Relaxed structures: Ca(111) on Al-ended Ti2AlC(0001) (211 MAX structure)

The metal film is strained to fit the substrate, and the learned potential PET-MAD placed it. DFT then relaxed the substrate's upper half and the film's two nearest planes, with the rest of the film rigid.

The strained film alone (28 Ca atoms), relaxed in r2SCAN+rVV10:
28
Lattice="0 10.5635 0 -9.1483 5.2817 0 0 0 34.7774" pbc="T T F"
Ca -0.552 2.933 19.733
Ca -4.5 3.688 19.735
Ca -1.9 6.721 19.733
Ca -5.763 7.474 19.738
Ca -3.178 10.506 19.73
Ca -7.09 11.274 19.73
Ca -8.419 15.048 19.735
Ca -2.75 2.188 22.846
Ca -0.138 5.212 22.84
Ca -1.454 8.982 22.843
Ca -5.363 9.741 22.842
Ca -6.679 13.513 22.849
Ca -4.06 5.951 22.855
Ca -7.974 6.721 22.852
Ca -1.033 0.671 26.016
Ca -2.34 4.444 26.016
Ca -6.261 5.198 26.016
Ca -3.647 8.216 26.016
Ca -7.568 8.971 26.016
Ca -4.954 11.989 26.016
Ca -8.874 12.744 26.016
Ca -0.597 2.934 29.22
Ca -4.518 3.689 29.22
Ca -1.904 6.707 29.22
Ca -5.825 7.462 29.22
Ca -3.211 10.48 29.22
Ca -7.132 11.234 29.22
Ca -8.439 15.007 29.22

The substrate's slab alone (24 Al, 24 C and 48 Ti atoms), relaxed in r2SCAN+rVV10:
96
Lattice="0 10.5635 0 -9.1483 5.2817 0 0 0 34.7774" pbc="T T F"
Ti -3.05 1.761 5.5
Ti -0.001 1.761 5.5
Ti -7.624 4.401 5.5
Ti -4.575 4.401 5.5
Ti -1.525 4.401 5.5
Ti -6.099 7.042 5.5
Ti -3.05 7.042 5.5
Ti -0.001 7.042 5.5
Ti -7.624 9.683 5.5
Ti -4.575 9.683 5.5
Ti -1.525 9.683 5.5
Ti -6.099 12.324 5.5
C -0.001 0 6.618
C -4.575 2.641 6.618
C -1.525 2.641 6.618
C -6.099 5.281 6.618
C -3.05 5.281 6.618
C -0.001 5.281 6.618
C -7.624 7.922 6.618
C -4.575 7.922 6.618
C -1.525 7.922 6.618
C -6.099 10.563 6.618
C -3.05 10.563 6.618
C -7.624 13.204 6.618
Ti -3.05 3.52 7.792
Ti -0.001 3.52 7.792
Ti -7.624 6.161 7.792
Ti -4.575 6.161 7.792
Ti -1.525 6.161 7.792
Ti -6.099 8.802 7.792
Ti -3.05 8.802 7.792
Ti -0.001 8.802 7.792
Ti -7.624 11.443 7.792
Ti -4.575 11.443 7.792
Ti -1.525 11.443 7.792
Ti -6.099 14.084 7.792
Al -3.049 1.761 10.059
Al 0 1.761 10.059
Al -7.623 4.401 10.059
Al -4.574 4.401 10.059
Al -1.525 4.401 10.059
Al -6.099 7.042 10.059
Al -3.049 7.042 10.059
Al 0 7.042 10.059
Al -7.623 9.683 10.059
Al -4.574 9.683 10.059
Al -1.525 9.683 10.059
Al -6.099 12.324 10.059
Ti -1.525 0.88 12.334
Ti -6.099 3.521 12.334
Ti -3.049 3.521 12.334
Ti 0 3.521 12.334
Ti -7.623 6.162 12.334
Ti -4.574 6.162 12.334
Ti -1.525 6.162 12.334
Ti -6.099 8.803 12.334
Ti -3.049 8.803 12.334
Ti 0 8.803 12.334
Ti -7.623 11.444 12.334
Ti -4.574 11.444 12.334
C 0 0 13.472
C -4.574 2.641 13.472
C -1.525 2.641 13.472
C -6.099 5.282 13.472
C -3.05 5.282 13.472
C 0 5.282 13.472
C -7.624 7.923 13.472
C -4.574 7.923 13.472
C -1.525 7.923 13.472
C -6.099 10.564 13.472
C -3.05 10.564 13.472
C -7.624 13.205 13.472
Ti -3.05 1.761 14.634
Ti -0.001 1.761 14.634
Ti -7.624 4.402 14.634
Ti -4.575 4.402 14.634
Ti -1.525 4.402 14.634
Ti -6.099 7.043 14.634
Ti -3.05 7.043 14.634
Ti -0.001 7.043 14.634
Ti -7.624 9.683 14.634
Ti -4.575 9.683 14.634
Ti -1.525 9.683 14.634
Ti -6.099 12.324 14.634
Al -1.525 0.88 16.864
Al -6.099 3.521 16.864
Al -3.05 3.521 16.864
Al 0 3.521 16.864
Al -7.624 6.162 16.864
Al -4.574 6.162 16.864
Al -1.525 6.162 16.864
Al -6.099 8.803 16.864
Al -3.05 8.803 16.864
Al 0 8.803 16.864
Al -7.624 11.444 16.864
Al -4.574 11.444 16.864

The strained film alone (28 Ca atoms), relaxed in r2SCAN+rVV10:
28
Lattice="0 10.5635 0 -9.1483 5.2817 0 0 0 34.7774" pbc="T T F"
Ca -0.6 2.919 19.18
Ca -4.521 3.673 19.18
Ca -1.907 6.691 19.18
Ca -5.828 7.446 19.18
Ca -3.214 10.464 19.18
Ca -7.135 11.219 19.18
Ca -8.441 14.991 19.18
Ca -2.777 2.173 22.303
Ca -0.163 5.191 22.303
Ca -4.083 5.945 22.303
Ca -8.004 6.7 22.303
Ca -1.47 8.963 22.303
Ca -5.39 9.718 22.303
Ca -6.697 13.491 22.303
Ca -1.033 0.66 25.506
Ca -2.34 4.433 25.506
Ca -6.26 5.187 25.506
Ca -3.647 8.205 25.506
Ca -7.567 8.96 25.506
Ca -4.953 11.978 25.506
Ca -8.874 12.733 25.506
Ca -0.597 2.924 28.71
Ca -4.518 3.678 28.71
Ca -1.904 6.696 28.71
Ca -5.825 7.451 28.71
Ca -3.211 10.469 28.71
Ca -7.132 11.223 28.71
Ca -8.438 14.996 28.71
